Relaxed structures: P63/mmc Co(0001) on I4/mcm CuAl2(110)

4 cells of Co(0001) on 1 of CuAl2(110), with [2-1-10] along [001]; the film is strained by −0.9% and −2.9% in the plane and +2.0% along its normal. The learned potential PET-MAD placed the film on the substrate, for up to three pairs of terminations. DFT then relaxed up to 6 Å on each side of the interface, with the rest of the substrate held and the rest of the film rigid, and the same atoms of each slab alone.

The interface (Al12Co24Cu6), relaxed in r2SCAN+rVV10:
42
Lattice="4.7912 0 0 2.3956 4.2355 0 0 0 36" pbc="T T F"
Al 4.788 2.121 6.542
Cu 1.197 0.002 6.98
Cu 3.594 0 6.977
Al 2.395 2.119 7.69
Al 4.79 0.754 9.082
Al 4.79 3.489 9.081
Al 2.396 2.118 10.416
Cu 1.198 0 11.168
Cu 3.593 0 11.168
Al 4.791 2.118 11.938
Al 2.392 0.779 13.243
Al 2.403 3.454 13.241
Al 4.795 2.112 14.647
Cu 3.597 4.229 15.319
Cu 5.992 4.23 15.317
Al 2.399 2.112 16.285
Al 4.793 0.73 17.367
Al 4.796 3.498 17.376
Co 2.395 2.091 18.994
Co 4.79 2.101 19.37
Co 3.59 4.216 19.385
Co 5.992 4.22 19.382
Co 2.399 0.74 21.304
Co 4.794 0.721 21.324
Co 3.584 2.826 21.302
Co 6.007 2.827 21.299
Co 2.395 2.104 23.399
Co 4.792 2.108 23.372
Co 3.594 4.222 23.366
Co 5.988 4.222 23.367
Co 2.397 0.716 25.368
Co 4.792 0.716 25.368
Co 3.594 2.833 25.368
Co 5.99 2.833 25.368
Co 1.199 0.01 27.41
Co 3.594 0.01 27.41
Co 2.397 2.127 27.41
Co 4.792 2.127 27.41
Co 2.397 0.716 29.452
Co 4.792 0.716 29.452
Co 3.594 2.833 29.452
Co 5.99 2.833 29.452

The strained slab of P63/mmc Co(0001) alone (Co24), relaxed in r2SCAN+rVV10:
24
Lattice="4.7912 0 0 2.3956 4.2355 0 0 0 24" pbc="T T F"
Co 2.394 2.105 6.995
Co 4.79 2.105 6.995
Co 3.592 4.223 6.995
Co 5.987 4.223 6.995
Co 2.405 0.715 8.944
Co 4.801 0.715 8.944
Co 3.603 2.833 8.944
Co 5.998 2.833 8.944
Co 2.383 2.086 11.025
Co 4.778 2.086 11.025
Co 3.58 4.204 11.025
Co 5.976 4.204 11.025
Co 2.397 0.7 13.021
Co 4.792 0.7 13.021
Co 3.594 2.818 13.021
Co 5.99 2.818 13.021
Co 2.397 2.112 15.063
Co 4.792 2.112 15.063
Co 3.594 4.23 15.063
Co 5.99 4.23 15.063
Co 2.397 0.7 17.105
Co 4.792 0.7 17.105
Co 3.594 2.818 17.105
Co 5.99 2.818 17.105

The interface (Al12Co24Cu6), relaxed in r2SCAN+rVV10:
42
Lattice="4.7912 0 0 2.3956 4.2355 0 0 0 36" pbc="T T F"
Al 4.783 0.748 6.581
Al 4.786 3.497 6.579
Al 2.391 2.121 7.83
Cu 1.195 0.005 8.715
Cu 3.589 0.005 8.718
Al 4.786 2.123 9.418
Al 2.392 0.781 10.814
Al 2.393 3.469 10.811
Al 4.791 2.118 12.138
Cu 3.588 4.234 12.88
Cu 5.983 4.235 12.887
Al 2.391 2.117 13.612
Al 4.783 0.74 14.955
Al 4.774 3.488 14.958
Al 2.375 2.106 16.274
Cu 3.566 4.216 17.085
Cu 5.974 4.217 17.071
Al 4.77 2.1 17.34
Co 2.378 0.792 19.177
Co 4.773 0.736 19.325
Co 3.556 2.896 19.286
Co 5.989 2.898 19.287
Co 1.183 1.501 21.245
Co 3.575 1.498 21.244
Co 4.775 3.622 21.223
Co 2.38 3.609 21.258
Co 2.371 0.752 23.323
Co 4.767 0.754 23.317
Co 3.572 2.873 23.316
Co 5.963 2.872 23.316
Co 1.174 1.482 25.306
Co 3.57 1.482 25.306
Co 2.372 3.6 25.306
Co 4.768 3.6 25.306
Co 2.372 0.776 27.349
Co 4.768 0.776 27.349
Co 3.57 2.894 27.349
Co 5.965 2.894 27.349
Co 1.174 1.482 29.391
Co 3.57 1.482 29.391
Co 2.372 3.6 29.391
Co 4.768 3.6 29.391
